Relaxed structures from a DFT study of one Ga atom on free-standing monolayer 1H-MoS2 with a 21.8° tilt boundary of pentagons and heptagons, with Mo-Mo bonds

They can include metastable forms and reference structures, such as a clean host or a free molecule. Learned potentials proposed many of the starting structures, and made any amorphous part.

A slab (GaMo40S80, net moment 1 μB), relaxed in r2SCAN+rVV10:
121
Lattice="16.932 0 0 0 20.971 0 0 0 17" pbc="T T F"
S 4.823 9.436 6.247
S 13.263 9.448 6.213
S 4.824 11.534 6.247
S 13.263 11.522 6.213
S 3.607 1.434 6.333
S 12.133 1.439 6.304
S 0.541 2.314 6.346
S 9.013 2.267 6.329
S 8.442 5.457 6.338
S 16.911 5.487 6.341
S 5.454 6.449 6.334
S 13.918 6.517 6.345
S 2.391 7.422 6.296
S 10.838 7.426 6.292
S 1.891 10.485 6.32
S 10.356 10.485 6.306
S 2.392 13.548 6.296
S 10.839 13.545 6.292
S 5.454 14.521 6.334
S 13.918 14.453 6.345
S 8.443 15.514 6.338
S 16.911 15.483 6.341
S 0.541 18.657 6.346
S 9.013 18.704 6.328
S 3.607 19.537 6.334
S 12.133 19.531 6.304
S 6.561 0 6.413
S 15.111 0 6.439
S 6.092 3.289 6.378
S 14.563 3.35 6.368
S 2.992 4.412 6.36
S 11.459 4.42 6.354
S 7.871 8.702 6.373
S 16.348 8.696 6.355
S 7.872 12.269 6.372
S 16.348 12.275 6.355
S 2.993 16.559 6.36
S 11.46 16.551 6.354
S 14.563 17.621 6.368
S 6.092 17.682 6.378
Mo 4.659 0 7.941
Mo 13.172 0 7.917
Mo 1.883 1.188 7.944
Mo 10.414 1.156 7.911
Mo 7.255 1.815 7.913
Mo 15.717 1.892 7.92
Mo 4.261 3.095 7.92
Mo 12.742 3.111 7.905
Mo 1.161 4.114 7.912
Mo 9.626 4.074 7.899
Mo 6.668 5.07 7.898
Mo 15.127 5.128 7.899
Mo 3.619 6.12 7.897
Mo 12.075 6.141 7.891
Mo 0.601 7.221 7.89
Mo 9.06 7.201 7.888
Mo 6.079 8.182 7.886
Mo 14.582 8.264 7.886
Mo 3.002 9.069 7.884
Mo 11.456 9.075 7.883
Mo 0.107 10.485 7.883
Mo 8.615 10.486 7.883
Mo 3.003 11.901 7.884
Mo 11.456 11.896 7.883
Mo 14.582 12.706 7.886
Mo 6.079 12.788 7.886
Mo 0.602 13.749 7.89
Mo 9.061 13.77 7.888
Mo 12.075 14.829 7.891
Mo 3.62 14.85 7.897
Mo 15.127 15.843 7.899
Mo 6.668 15.901 7.898
Mo 1.161 16.857 7.912
Mo 9.626 16.897 7.899
Mo 4.262 17.876 7.92
Mo 12.742 17.86 7.905
Mo 15.718 19.079 7.92
Mo 7.255 19.156 7.913
Mo 1.883 19.783 7.944
Mo 10.414 19.815 7.91
S 6.588 0 9.431
S 15.109 0 9.408
S 6.106 3.308 9.441
S 14.551 3.368 9.448
S 11.457 4.433 9.443
S 8.445 5.47 9.45
S 13.915 6.529 9.438
S 7.871 8.708 9.396
S 16.345 8.704 9.415
S 1.89 10.485 9.445
S 7.872 12.264 9.397
S 16.346 12.267 9.415
S 13.915 14.442 9.438
S 11.457 16.538 9.443
S 14.552 17.602 9.448
S 6.106 17.663 9.441
S 12.129 1.448 9.519
S 3.635 1.461 9.539
S 9.018 2.28 9.487
S 0.517 2.358 9.512
S 2.994 4.438 9.457
S 16.905 5.511 9.457
S 5.458 6.462 9.451
S 2.39 7.436 9.483
S 10.838 7.434 9.482
S 4.822 9.437 9.522
S 10.355 10.486 9.459
S 4.822 11.533 9.522
S 2.39 13.534 9.483
S 10.838 13.537 9.482
S 5.458 14.508 9.451
S 8.445 15.501 9.45
S 16.905 15.459 9.457
S 2.995 16.532 9.457
S 0.517 18.612 9.512
S 9.019 18.691 9.487
S 3.636 19.51 9.539
S 12.129 19.523 9.519
S 13.261 9.449 9.555
S 13.261 11.522 9.555
Ga 1.376 0.001 10.787

A slab (GaMo40S80, net moment 1 μB), relaxed in r2SCAN+rVV10:
121
Lattice="16.932 0 0 0 20.971 0 0 0 17" pbc="T T F"
S 3.619 1.443 6.031
S 12.142 1.438 6.031
S 0.54 2.325 6.048
S 2.394 7.427 6.032
S 10.841 7.431 6.034
S 4.822 9.437 5.988
S 13.266 9.448 5.959
S 4.82 11.535 5.992
S 13.268 11.522 5.965
S 2.389 13.548 6.044
S 10.84 13.546 6.042
S 3.604 19.535 6.042
S 12.133 19.527 6.037
S 6.572 0.001 6.122
S 9.027 2.278 6.058
S 6.105 3.294 6.097
S 14.571 3.361 6.095
S 2.998 4.417 6.082
S 11.467 4.426 6.088
S 8.444 5.469 6.069
S 16.917 5.49 6.074
S 5.456 6.456 6.067
S 13.924 6.522 6.084
S 7.871 8.709 6.112
S 16.353 8.697 6.102
S 1.892 10.487 6.066
S 10.358 10.489 6.053
S 7.868 12.268 6.115
S 16.353 12.279 6.11
S 5.447 14.518 6.075
S 13.925 14.454 6.099
S 8.435 15.505 6.076
S 16.914 15.487 6.095
S 11.457 16.548 6.101
S 2.985 16.558 6.099
S 14.562 17.615 6.125
S 6.09 17.68 6.104
S 0.535 18.651 6.081
S 9.016 18.696 6.063
S 15.128 20.966 6.188
Mo 4.664 0.004 7.638
Mo 1.884 1.175 7.637
Mo 10.426 1.167 7.635
Mo 7.256 1.813 7.631
Mo 15.742 1.917 7.642
Mo 4.271 3.089 7.63
Mo 12.753 3.115 7.635
Mo 1.165 4.099 7.633
Mo 9.631 4.09 7.629
Mo 6.668 5.072 7.626
Mo 15.137 5.129 7.634
Mo 3.622 6.12 7.627
Mo 12.082 6.143 7.629
Mo 0.612 7.216 7.63
Mo 9.057 7.206 7.626
Mo 6.079 8.183 7.625
Mo 14.586 8.262 7.63
Mo 3.004 9.069 7.627
Mo 11.458 9.077 7.627
Mo 0.113 10.486 7.632
Mo 8.613 10.488 7.626
Mo 3.003 11.902 7.633
Mo 11.459 11.897 7.631
Mo 14.585 12.706 7.639
Mo 6.076 12.788 7.63
Mo 0.609 13.753 7.646
Mo 9.052 13.768 7.631
Mo 12.078 14.832 7.64
Mo 3.616 14.853 7.64
Mo 6.659 15.902 7.633
Mo 9.62 16.884 7.637
Mo 4.26 17.887 7.641
Mo 7.246 19.161 7.635
Mo 10.415 19.808 7.641
Mo 13.166 20.965 7.648
Mo 15.138 15.838 7.654
Mo 1.158 16.87 7.658
Mo 12.732 17.863 7.654
Mo 15.731 19.068 7.668
Mo 1.881 19.819 7.655
S 6.578 0.004 9.145
S 15.115 0.009 9.127
S 7.87 8.708 9.138
S 7.868 12.263 9.142
S 3.623 1.451 9.237
S 12.13 1.451 9.248
S 0.549 2.336 9.228
S 9.023 2.284 9.205
S 6.106 3.298 9.161
S 14.565 3.372 9.179
S 3.003 4.421 9.178
S 11.463 4.432 9.173
S 8.442 5.473 9.184
S 16.919 5.495 9.19
S 5.458 6.458 9.185
S 13.921 6.525 9.177
S 2.397 7.427 9.223
S 10.838 7.432 9.22
S 16.352 8.696 9.159
S 1.895 10.482 9.195
S 10.354 10.485 9.203
S 16.352 12.265 9.167
S 2.398 13.537 9.235
S 10.834 13.538 9.226
S 13.915 14.438 9.19
S 5.455 14.512 9.192
S 8.432 15.499 9.191
S 16.918 15.466 9.213
S 3.004 16.549 9.194
S 11.442 16.539 9.185
S 14.533 17.593 9.205
S 6.097 17.677 9.168
S 9.01 18.692 9.21
S 3.628 19.537 9.244
S 4.823 9.433 9.264
S 13.263 9.442 9.302
S 4.824 11.531 9.267
S 13.262 11.515 9.302
S 0.561 18.654 9.259
S 12.111 19.535 9.263
Ga 15.594 19.254 11.041

A slab (GaMo40S80, net moment 1 μB), relaxed in r2SCAN+rVV10:
121
Lattice="16.932 0 0 0 20.971 0 0 0 17" pbc="T T F"
S 4.783 9.448 6.218
S 13.236 9.448 6.216
S 4.783 11.523 6.218
S 13.236 11.522 6.216
S 3.613 1.438 6.338
S 12.133 1.438 6.307
S 0.547 2.32 6.349
S 9.016 2.276 6.339
S 8.437 5.467 6.337
S 16.906 5.49 6.342
S 13.908 6.513 6.348
S 2.374 7.429 6.298
S 10.83 7.425 6.295
S 1.858 10.485 6.326
S 10.313 10.485 6.326
S 2.374 13.542 6.298
S 10.83 13.545 6.295
S 13.908 14.457 6.348
S 8.437 15.504 6.337
S 16.906 15.481 6.342
S 0.547 18.65 6.35
S 9.016 18.694 6.339
S 3.614 19.533 6.338
S 12.133 19.533 6.307
S 6.567 0 6.419
S 15.117 0 6.443
S 6.095 3.309 6.381
S 14.562 3.349 6.367
S 2.999 4.424 6.365
S 11.457 4.42 6.358
S 5.452 6.498 6.352
S 7.858 8.686 6.359
S 16.321 8.696 6.357
S 7.858 12.284 6.359
S 16.321 12.275 6.357
S 5.452 14.473 6.352
S 2.999 16.547 6.365
S 11.457 16.551 6.358
S 14.562 17.621 6.367
S 6.095 17.661 6.382
Mo 4.665 0 7.944
Mo 13.175 0 7.921
Mo 1.889 1.19 7.946
Mo 10.424 1.165 7.915
Mo 7.25 1.826 7.917
Mo 15.721 1.896 7.92
Mo 4.267 3.106 7.922
Mo 12.742 3.115 7.909
Mo 1.164 4.125 7.914
Mo 9.623 4.094 7.903
Mo 6.667 5.098 7.902
Mo 15.125 5.125 7.901
Mo 3.612 6.142 7.9
Mo 12.066 6.14 7.895
Mo 0.585 7.226 7.893
Mo 9.047 7.207 7.892
Mo 6.1 8.252 7.89
Mo 14.558 8.263 7.889
Mo 2.981 9.075 7.888
Mo 11.434 9.073 7.887
Mo 0.076 10.485 7.886
Mo 8.537 10.485 7.887
Mo 2.98 11.895 7.888
Mo 11.434 11.897 7.887
Mo 6.1 12.719 7.89
Mo 14.558 12.708 7.889
Mo 0.585 13.744 7.893
Mo 9.047 13.763 7.892
Mo 3.612 14.829 7.9
Mo 12.067 14.83 7.895
Mo 15.125 15.845 7.901
Mo 6.667 15.873 7.902
Mo 1.164 16.846 7.914
Mo 9.623 16.876 7.903
Mo 4.267 17.864 7.923
Mo 12.742 17.855 7.909
Mo 7.25 19.145 7.917
Mo 15.721 19.075 7.921
Mo 1.89 19.78 7.946
Mo 10.424 19.805 7.915
S 6.592 0 9.432
S 15.118 0 9.408
S 6.108 3.328 9.444
S 11.455 4.433 9.446
S 5.455 6.509 9.441
S 13.906 6.524 9.44
S 7.858 8.692 9.419
S 16.319 8.703 9.419
S 1.856 10.485 9.446
S 10.314 10.485 9.447
S 7.858 12.279 9.419
S 16.319 12.267 9.419
S 13.906 14.447 9.44
S 5.455 14.461 9.441
S 11.455 16.538 9.446
S 6.108 17.643 9.444
S 12.13 1.446 9.524
S 3.64 1.465 9.539
S 9.021 2.289 9.485
S 0.523 2.365 9.51
S 14.553 3.368 9.453
S 3.001 4.449 9.458
S 8.439 5.479 9.459
S 16.899 5.513 9.46
S 2.372 7.442 9.488
S 10.83 7.434 9.486
S 2.372 13.529 9.488
S 10.83 13.537 9.487
S 8.439 15.491 9.459
S 16.899 15.457 9.46
S 3 16.521 9.458
S 14.553 17.603 9.453
S 0.523 18.606 9.51
S 9.021 18.681 9.484
S 3.641 19.506 9.54
S 12.13 19.524 9.524
S 4.782 9.449 9.558
S 13.235 9.449 9.559
S 4.781 11.522 9.558
S 13.235 11.522 9.559
Ga 1.345 0 10.784

A slab (GaMo40S80, net moment 1 μB), relaxed in r2SCAN+rVV10:
121
Lattice="16.932 0 0 0 20.971 0 0 0 17" pbc="T T F"
S 4.837 9.435 6.725
S 13.263 9.448 6.704
S 4.837 11.533 6.724
S 13.263 11.521 6.703
S 8.449 5.451 6.839
S 5.465 6.45 6.827
S 2.4 7.429 6.794
S 10.844 7.418 6.79
S 1.905 10.485 6.805
S 10.361 10.485 6.79
S 16.349 12.26 6.85
S 2.4 13.541 6.792
S 10.844 13.552 6.788
S 5.465 14.52 6.824
S 8.449 15.52 6.836
S 6.512 0 6.947
S 3.549 1.438 6.896
S 12.178 1.429 6.88
S 9.02 2.257 6.861
S 0.533 2.401 6.949
S 6.086 3.279 6.892
S 14.572 3.392 6.931
S 3.001 4.425 6.891
S 11.474 4.409 6.891
S 16.91 5.522 6.88
S 13.919 6.532 6.863
S 7.881 8.7 6.853
S 16.349 8.709 6.851
S 7.882 12.271 6.852
S 13.919 14.438 6.861
S 16.911 15.448 6.877
S 3.001 16.545 6.888
S 11.474 16.562 6.888
S 14.573 17.579 6.929
S 6.086 17.693 6.89
S 0.533 18.569 6.946
S 9.02 18.715 6.86
S 3.549 19.535 6.895
S 12.179 19.543 6.879
S 15.193 0 7.201
Mo 10.424 1.168 8.449
Mo 7.238 1.813 8.435
Mo 9.627 4.086 8.418
Mo 6.672 5.074 8.399
Mo 3.639 6.141 8.402
Mo 12.074 6.154 8.408
Mo 9.059 7.205 8.38
Mo 0.61 7.263 8.401
Mo 6.091 8.189 8.369
Mo 14.581 8.29 8.389
Mo 3.022 9.076 8.371
Mo 11.455 9.077 8.374
Mo 0.121 10.485 8.374
Mo 8.617 10.486 8.363
Mo 3.023 11.894 8.37
Mo 11.455 11.894 8.373
Mo 14.581 12.681 8.387
Mo 6.092 12.781 8.367
Mo 0.611 13.708 8.399
Mo 9.059 13.766 8.378
Mo 3.639 14.829 8.399
Mo 12.074 14.818 8.405
Mo 15.122 15.787 8.447
Mo 6.672 15.897 8.396
Mo 9.627 16.885 8.415
Mo 4.267 17.874 8.45
Mo 7.238 19.158 8.434
Mo 10.425 19.803 8.448
Mo 4.61 0 8.491
Mo 13.167 0 8.529
Mo 4.268 3.098 8.452
Mo 12.758 3.133 8.471
Mo 1.177 4.188 8.472
Mo 15.122 5.183 8.45
Mo 1.177 16.782 8.469
Mo 12.759 17.837 8.469
Mo 1.863 1.279 8.554
Mo 15.71 2.062 8.565
Mo 15.71 18.909 8.563
Mo 1.861 19.69 8.552
Ga 0.033 -0.001 9.583
S 5.479 6.482 9.949
S 7.875 8.717 9.883
S 16.346 8.739 9.92
S 1.911 10.486 9.933
S 10.35 10.486 9.945
S 16.346 12.232 9.918
S 7.876 12.256 9.882
S 5.479 14.488 9.946
S 6.565 -0.001 9.956
S 9.009 2.291 10.002
S 6.117 3.321 9.96
S 3.04 4.486 9.989
S 11.442 4.46 9.973
S 8.441 5.487 9.954
S 16.911 5.6 9.997
S 13.899 6.586 9.963
S 10.826 7.45 9.981
S 2.412 7.465 9.984
S 4.84 9.439 10.009
S 4.84 11.531 10.008
S 2.412 13.506 9.982
S 10.826 13.522 9.979
S 13.899 14.385 9.96
S 16.911 15.37 9.994
S 8.441 15.485 9.952
S 3.04 16.485 9.986
S 11.443 16.51 9.97
S 6.117 17.649 9.957
S 9.009 18.68 10
S 3.643 1.495 10.096
S 12.096 1.471 10.084
S 0.56 2.566 10.149
S 14.518 3.493 10.06
S 13.25 9.452 10.057
S 13.25 11.52 10.056
S 14.519 17.477 10.057
S 0.56 18.403 10.147
S 3.642 19.475 10.094
S 12.096 19.498 10.083
S 14.907 -0.001 10.297

A slab (GaMo40S80, net moment 1 μB), relaxed in r2SCAN+rVV10:
121
Lattice="16.932 0 0 0 20.971 0 0 0 17" pbc="T T F"
S 14.883 20.452 6.599
S 12.172 1.492 6.914
S 0.552 18.385 6.871
S 12.065 19.45 6.898
S 3.602 19.501 6.918
S 3.599 1.519 6.969
S 9.019 2.298 7.002
S 0.582 2.623 6.98
S 13.256 9.442 7.037
S 13.245 11.508 7.03
S 3.017 16.48 7.043
S 14.493 17.383 6.968
S 8.987 18.673 7
S 6.551 0.009 7.058
S 6.111 3.33 7.088
S 14.594 3.522 7.079
S 3.043 4.516 7.111
S 11.477 4.47 7.089
S 8.458 5.483 7.103
S 16.925 5.625 7.15
S 5.492 6.497 7.132
S 13.921 6.603 7.147
S 10.845 7.448 7.099
S 2.42 7.477 7.128
S 4.848 9.45 7.075
S 10.353 10.475 7.135
S 4.831 11.54 7.063
S 2.398 13.501 7.084
S 10.811 13.499 7.082
S 13.881 14.344 7.105
S 5.464 14.492 7.098
S 16.892 15.347 7.063
S 8.426 15.477 7.089
S 11.416 16.471 7.054
S 6.091 17.655 7.061
S 7.893 8.707 7.19
S 16.355 8.744 7.195
S 1.912 10.485 7.162
S 7.866 12.24 7.186
S 16.339 12.218 7.169
Ga 16.765 0.113 7.54
Mo 15.686 18.845 8.428
Mo 1.793 19.723 8.438
Mo 13.185 20.922 8.415
Mo 4.597 0.009 8.53
Mo 10.451 1.159 8.53
Mo 1.827 1.287 8.531
Mo 12.727 17.806 8.539
Mo 10.41 19.815 8.538
Mo 7.255 1.809 8.583
Mo 4.275 3.107 8.615
Mo 12.79 3.133 8.583
Mo 9.643 4.063 8.622
Mo 3.628 14.843 8.647
Mo 15.097 15.751 8.612
Mo 6.654 15.912 8.636
Mo 1.16 16.782 8.564
Mo 9.61 16.898 8.608
Mo 4.235 17.888 8.561
Mo 7.23 19.162 8.577
Mo 15.809 2.212 8.66
Mo 1.217 4.225 8.671
Mo 6.691 5.068 8.66
Mo 15.125 5.231 8.696
Mo 3.67 6.159 8.697
Mo 12.085 6.157 8.68
Mo 9.077 7.191 8.691
Mo 0.627 7.288 8.727
Mo 6.114 8.2 8.71
Mo 14.582 8.311 8.724
Mo 3.041 9.092 8.728
Mo 11.455 9.074 8.715
Mo 0.127 10.495 8.727
Mo 8.62 10.471 8.712
Mo 3.023 11.908 8.709
Mo 11.444 11.891 8.706
Mo 14.569 12.666 8.698
Mo 6.082 12.801 8.693
Mo 0.602 13.708 8.673
Mo 9.049 13.766 8.677
Mo 12.051 14.803 8.65
S 15.195 0 9.743
S 6.508 0 10.066
S 12.215 1.388 10.101
S 2.987 16.571 10.142
S 11.449 16.568 10.147
S 14.536 17.56 10.093
S 6.058 17.719 10.124
S 0.509 18.586 10.064
S 12.18 19.539 10.096
S 3.497 19.55 10.097
S 3.563 1.43 10.15
S 9.049 2.213 10.151
S 0.624 2.447 10.237
S 6.115 3.259 10.153
S 14.526 3.464 10.234
S 3.063 4.443 10.216
S 11.478 4.38 10.167
S 8.472 5.418 10.215
S 7.903 8.685 10.225
S 7.871 12.276 10.208
S 16.346 12.273 10.238
S 13.89 14.429 10.21
S 5.455 14.551 10.223
S 8.432 15.544 10.196
S 16.9 15.46 10.179
S 9.012 18.739 10.151
S 16.927 5.56 10.258
S 5.509 6.454 10.251
S 13.9 6.571 10.258
S 2.436 7.449 10.314
S 10.844 7.408 10.296
S 16.352 8.737 10.264
S 1.919 10.505 10.289
S 10.353 10.485 10.294
S 4.841 11.558 10.348
S 2.399 13.566 10.273
S 10.819 13.558 10.279
S 4.868 9.46 10.357
S 13.251 9.459 10.401
S 13.248 11.53 10.39

A slab (GaMo40S80, net moment 1 μB), relaxed in r2SCAN+rVV10:
121
Lattice="16.932 0 0 0 20.971 0 0 0 17" pbc="T T F"
S 14.906 0.002 6.705
S 3.643 1.495 6.907
S 12.096 1.472 6.918
S 0.563 2.568 6.854
S 14.519 3.494 6.941
S 13.252 9.452 6.941
S 13.252 11.52 6.941
S 14.52 17.478 6.943
S 0.562 18.404 6.855
S 3.643 19.477 6.907
S 12.096 19.5 6.918
S 6.567 0 7.047
S 9.01 2.291 7.001
S 6.118 3.322 7.042
S 3.042 4.486 7.012
S 11.444 4.46 7.028
S 8.443 5.486 7.046
S 16.913 5.601 7.004
S 13.901 6.586 7.036
S 10.828 7.449 7.018
S 2.414 7.465 7.015
S 4.843 9.441 6.989
S 4.84 11.533 6.989
S 2.413 13.508 7.016
S 10.827 13.522 7.018
S 13.9 14.386 7.037
S 16.912 15.372 7.005
S 8.442 15.485 7.047
S 3.041 16.486 7.014
S 11.444 16.511 7.029
S 6.118 17.65 7.043
S 9.01 18.68 7.001
S 5.481 6.483 7.051
S 7.878 8.716 7.114
S 16.348 8.739 7.079
S 1.912 10.486 7.064
S 10.352 10.486 7.052
S 16.347 12.234 7.079
S 7.876 12.254 7.115
S 5.479 14.49 7.052
Ga 0.028 0.001 7.431
Mo 1.863 1.281 8.449
Mo 15.71 2.064 8.437
Mo 15.711 18.909 8.438
Mo 1.863 19.691 8.449
Mo 4.611 0 8.511
Mo 13.168 0.001 8.473
Mo 4.269 3.098 8.55
Mo 12.759 3.135 8.53
Mo 1.179 4.19 8.53
Mo 1.178 16.783 8.531
Mo 12.759 17.837 8.531
Mo 10.425 1.168 8.554
Mo 7.239 1.814 8.567
Mo 9.628 4.087 8.583
Mo 6.673 5.075 8.602
Mo 15.123 5.184 8.551
Mo 3.641 6.143 8.598
Mo 12.076 6.154 8.592
Mo 9.061 7.205 8.619
Mo 0.612 7.264 8.598
Mo 6.094 8.191 8.629
Mo 14.583 8.291 8.61
Mo 3.025 9.078 8.627
Mo 11.457 9.077 8.623
Mo 0.122 10.486 8.623
Mo 8.619 10.484 8.634
Mo 3.023 11.895 8.628
Mo 11.457 11.895 8.624
Mo 14.582 12.681 8.61
Mo 6.092 12.783 8.63
Mo 0.612 13.709 8.599
Mo 9.06 13.765 8.62
Mo 3.641 14.83 8.599
Mo 12.075 14.817 8.593
Mo 15.123 15.788 8.552
Mo 6.673 15.897 8.603
Mo 9.628 16.884 8.584
Mo 4.269 17.874 8.551
Mo 7.239 19.158 8.567
Mo 10.425 19.804 8.553
S 15.193 0.001 9.801
S 6.514 0.001 10.054
S 3.55 1.438 10.106
S 12.18 1.43 10.123
S 9.021 2.259 10.141
S 0.534 2.405 10.053
S 6.087 3.281 10.11
S 14.573 3.394 10.071
S 3.003 4.428 10.11
S 11.476 4.41 10.11
S 16.912 5.525 10.121
S 13.92 6.534 10.136
S 7.884 8.7 10.146
S 16.35 8.711 10.147
S 7.882 12.269 10.145
S 16.35 12.261 10.148
S 13.919 14.438 10.138
S 16.911 15.448 10.122
S 3.002 16.545 10.111
S 11.476 16.561 10.111
S 14.573 17.579 10.072
S 6.087 17.692 10.111
S 0.535 18.568 10.055
S 9.021 18.713 10.141
S 3.55 19.534 10.107
S 12.179 19.542 10.123
S 8.45 5.452 10.162
S 5.467 6.452 10.173
S 2.402 7.431 10.204
S 10.846 7.42 10.209
S 1.907 10.486 10.193
S 10.362 10.485 10.207
S 2.401 13.541 10.206
S 10.845 13.551 10.21
S 5.466 14.52 10.174
S 8.45 15.518 10.162
S 4.84 9.438 10.272
S 13.265 9.45 10.295
S 4.837 11.535 10.273
S 13.264 11.522 10.295
